Relaxed surfaces of BeSnGa2As4 (I-42m)

Miller indices refer to the conventional cell with roughly a = 5.7 Å, c = 11.3 Å. A slab's termination, or an adsorbate's site, needn't be the most stable one. Unless it was free, the lattice is the bulk crystal's, which may come from another functional.

A (110) slab (12 As, 3 Be, 6 Ga and 3 Sn atoms), relaxed in r2SCAN with the first 8 atoms held:
24
Lattice="6.9211 0 0 -2.329 6.5174 0 0 0 24.4551" pbc="T T F"
As 3.445 2.449 11.126
Ga 3.461 0 11.336
Ga -1.165 3.259 11.336
As -1.18 5.708 11.545
Be 0 0 13.329
As -0.122 2.268 13.329
Sn 2.296 3.259 13.329
As 2.415 5.869 13.329
As -1.263 5.767 7.051
As 3.271 2.572 7.226
Ga 3.166 0.258 7.794
Ga 5.415 3.449 7.794
Be 2.356 3.217 9.248
Sn 6.912 0.006 9.324
As 0.151 2.608 9.343
As 2.187 5.498 9.343
As -1.128 5.671 15.106
Ga -1.137 3.224 15.384
Ga 1.173 6.503 15.384
As 3.454 2.443 15.529
Be 2.003 3.465 16.847
Sn 6.623 0.21 16.926
As 0.013 2.689 17.515
As 2.064 5.601 17.515

A (102) slab (24 As, 6 Be, 12 Ga and 6 Sn atoms), relaxed in r2SCAN:
48
Lattice="5.6375 0 0 0 15.974 0 0 0 24.4855" pbc="T T F"
As 1.267 4.087 7.002
As 1.482 8.114 6.952
As 1.429 11.817 7.05
As 1.176 15.817 7.104
Sn 2.521 1.92 7.677
Ga 2.526 6.077 7.693
Be 2.521 9.983 7.678
Ga 2.504 13.848 7.691
Ga 0.125 11.968 9.103
As 4.466 14.081 9.122
Ga 0.088 3.999 9.21
Sn 0.108 8.042 9.17
As 4.153 10.106 9.154
Be 0.103 15.962 9.179
As 4.481 1.875 9.363
As 4.219 5.919 9.408
As 1.354 0.091 11.103
As 1.638 4.114 11.137
Sn 2.91 13.952 11.245
Ga 2.895 2.004 11.292
Be 2.909 6.006 11.287
As 1.631 7.886 11.314
Ga 2.901 9.994 11.275
As 1.315 11.882 11.298
Ga 0.076 0.014 13.193
Sn 0.091 4.04 13.241
As 4.134 6.11 13.187
Ga 0.083 7.998 13.211
As 4.45 10.106 13.172
Be 0.09 11.986 13.198
As 4.456 13.878 13.349
As 4.173 1.928 13.382
As 1.663 0.144 15.122
As 1.4 12.074 15.078
Be 2.922 2.03 15.307
As 1.335 7.886 15.332
Sn 2.927 9.951 15.315
Ga 2.907 13.993 15.275
As 1.647 3.911 15.364
Ga 2.944 6.025 15.383
Sn 5.34 0.098 16.808
Ga 5.322 4.145 16.795
Be 5.34 8.009 16.808
Ga 5.345 11.915 16.793
As 3.994 2.175 17.381
As 4.248 6.175 17.436
As 4.3 9.878 17.533
As 4.086 13.905 17.483

A (211) slab (20 As, 5 Be, 10 Ga and 5 Sn atoms), relaxed in r2SCAN with the first 15 atoms held:
40
Lattice="6.9211 0 0 0.033 10.5576 0 0 0 26.4685" pbc="T T F"
As 2.448 2.113 11.076
Ga 3.494 8.3 11.446
As 1.182 8.971 11.946
Sn 2.329 4.53 12.062
As 6.832 5.447 12.436
Ga 1.165 0.76 12.677
As 5.774 1.589 12.789
Be 0.033 7.547 13.292
As 4.777 8.148 13.537
Ga 5.79 3.777 13.907
As 3.478 4.448 14.407
Sn 4.625 0.007 14.523
As 2.207 0.925 14.897
Ga 3.494 6.795 15.138
As 1.182 7.624 15.25
As 2.016 3.99 7.323
As 0.988 0.046 7.686
Sn 4.072 2.573 7.741
Ga 3.294 0.043 8.201
As 0.03 6.623 8.365
Be 2.015 5.716 8.72
Ga 1.144 2.238 8.908
Sn 0.168 8.931 9.522
As 5.83 3.007 9.568
As 4.675 9.919 10.048
Ga 5.862 5.394 10.16
As 3.498 6.119 10.319
Be 4.645 1.509 10.863
Be 2.384 2.998 15.85
As 0.177 3.626 16.053
Ga 1.263 9.757 16.477
As 5.763 10.516 16.92
Sn 0.187 6.08 17.026
Ga 5.356 2.383 17.225
As 4.702 6.955 17.303
Be 4.258 9.045 17.756
As 3.204 2.978 18.037
Ga 3.202 5.372 18.295
As 2.269 9.216 18.662
As 1.498 6.873 19.191

A (116) slab (24 As, 6 Be, 12 Ga and 6 Sn atoms), relaxed in r2SCAN with the first 16 atoms held:
48
Lattice="7.9727 0 0 0 13.2298 0 0 0 23.3117" pbc="T T F"
Be 0 6.023 10.55
Sn 3.986 6.023 10.55
Ga 1.993 12.638 10.55
Ga 5.98 12.638 10.55
As 3.986 8.615 10.878
As 2.202 1.818 10.984
As 5.77 1.818 10.984
As 0 8.237 11.057
Sn 0 2.42 12.254
Be 3.986 2.42 12.254
Ga 1.993 9.034 12.254
Ga 5.98 9.034 12.254
As 0 5.012 12.583
As 1.784 11.445 12.688
As 6.189 11.445 12.688
As 3.986 4.633 12.762
As 2.185 9.268 7.331
As 0.014 2.446 7.365
As 4.024 2.684 7.364
As 5.811 9.263 7.36
Sn 3.048 0.32 7.501
Ga 2.79 7.01 7.662
Ga 5.261 6.993 7.706
Be 0.497 0.409 7.763
Ga 6.038 2.9 8.738
Ga 1.956 3.021 8.734
Sn 0.022 9.518 8.718
Be 3.981 9.654 8.736
As 7.961 12.123 9.237
As 1.774 5.442 9.267
As 6.203 5.376 9.281
As 4.008 11.871 9.318
Ga 6.042 5.261 14.002
Ga 1.942 5.375 14.031
Be 7.898 11.88 13.995
Sn 4.023 11.968 14.037
As 3.993 1.415 14.363
As 5.818 7.689 14.377
As 0.006 0.879 14.482
As 2.256 7.893 14.497
Be 4.176 8.825 15.239
Ga 1.862 2.209 15.26
Ga 6.123 2.189 15.284
Sn 7.93 8.828 15.323
As 1.258 4.316 16.216
As 6.72 4.302 16.222
As 7.161 11.081 16.181
As 4.686 10.726 16.269
